Relaxed point defects in AlNbN2 (P63/mmc)

Each is one defect in a periodic cell, named by the atoms that it adds and removes. Nearby atoms may have rearranged, and its site needn't be the most stable one. Unless it was free, the lattice is the bulk crystal's, which may come from another functional.

One N vacancy (Al24N47Nb24, net moment 1 μB), relaxed in r2SCAN:
95
Lattice="-8.758 -5.0564 0 8.758 -5.0564 0 0 0 10.2461" pbc="T T T"
Al -5.837 -5.058 0.001
Al 0 -5.054 0.001
Al 5.837 -5.058 0.001
Al -2.925 -5.049 0.001
Al 2.925 -5.049 0.001
Al -4.37 -2.527 0.001
Al -1.463 -2.537 0.001
Al 1.463 -2.537 0.001
Al 4.37 -2.527 0.001
N -4.377 -5.901 1.123
N -1.463 -5.886 1.119
N 1.463 -5.886 1.119
N 4.377 -5.901 1.123
N -5.825 -3.375 1.119
N -2.919 -3.371 1.126
N 0 -3.368 1.123
N 2.919 -3.371 1.126
N 5.825 -3.375 1.119
N -1.47 -0.852 1.119
N 1.47 -0.852 1.119
Nb 0 -6.731 2.544
Nb -7.289 -4.219 2.544
Nb 7.289 -4.219 2.544
Nb -2.91 -6.747 2.559
Nb 2.91 -6.747 2.559
Nb -4.378 -4.214 2.562
Nb -1.46 -4.212 2.562
Nb 1.46 -4.212 2.562
Nb 4.378 -4.214 2.562
Nb -2.92 -1.686 2.562
Nb 0 -1.675 2.559
Nb 2.92 -1.686 2.562
N 0 -8.427 3.984
N -4.377 -5.9 3.996
N -1.464 -5.897 4.002
N 1.464 -5.897 4.002
N 4.377 -5.9 3.996
N -5.835 -3.369 4.002
N -2.919 -3.371 3.996
N 0 -3.369 3.996
N 2.919 -3.371 3.996
N 5.835 -3.369 4.002
N -1.46 -0.847 4.002
N 1.46 -0.847 4.002
Al 0 -10.106 5.113
Al -4.377 -7.584 5.121
Al -1.454 -7.588 5.113
Al 1.454 -7.588 5.113
Al 4.377 -7.584 5.121
Al -5.842 -5.055 5.118
Al -2.919 -5.059 5.121
Al 0 -5.06 5.118
Al 2.919 -5.059 5.121
Al 5.842 -5.055 5.118
Al -1.458 -2.527 5.121
Al 1.458 -2.527 5.121
N -1.457 -9.268 6.254
N 1.457 -9.268 6.254
N -5.838 -6.741 6.251
N -2.918 -6.743 6.253
N 0 -6.745 6.254
N 2.918 -6.743 6.253
N 5.838 -6.741 6.251
N -4.38 -4.215 6.251
N -1.458 -4.214 6.251
N 1.458 -4.214 6.251
N 4.38 -4.215 6.251
N 0 -1.684 6.253
Nb -2.918 -8.427 7.685
Nb 0 -8.427 7.693
Nb 2.918 -8.427 7.685
Nb -4.379 -5.899 7.684
Nb -1.459 -5.901 7.685
Nb 1.459 -5.901 7.685
Nb 4.379 -5.899 7.684
Nb -2.919 -3.371 7.682
Nb 0 -3.371 7.684
Nb 2.919 -3.371 7.682
Nb -1.458 -0.842 7.685
Nb 1.458 -0.842 7.685
N -1.445 -9.261 9.149
N 1.445 -9.261 9.149
N 0 -6.759 9.149
N -2.924 -6.739 9.117
N 2.924 -6.739 9.117
N -4.378 -4.213 9.116
N -1.461 -4.213 9.116
N 1.461 -4.213 9.116
N 4.378 -4.213 9.116
N -2.919 -1.686 9.116
N 0 -1.69 9.117
N 2.919 -1.686 9.116
Al -1.508 -7.557 10.239
Al 1.508 -7.557 10.239
Al 0 -0.056 10.239
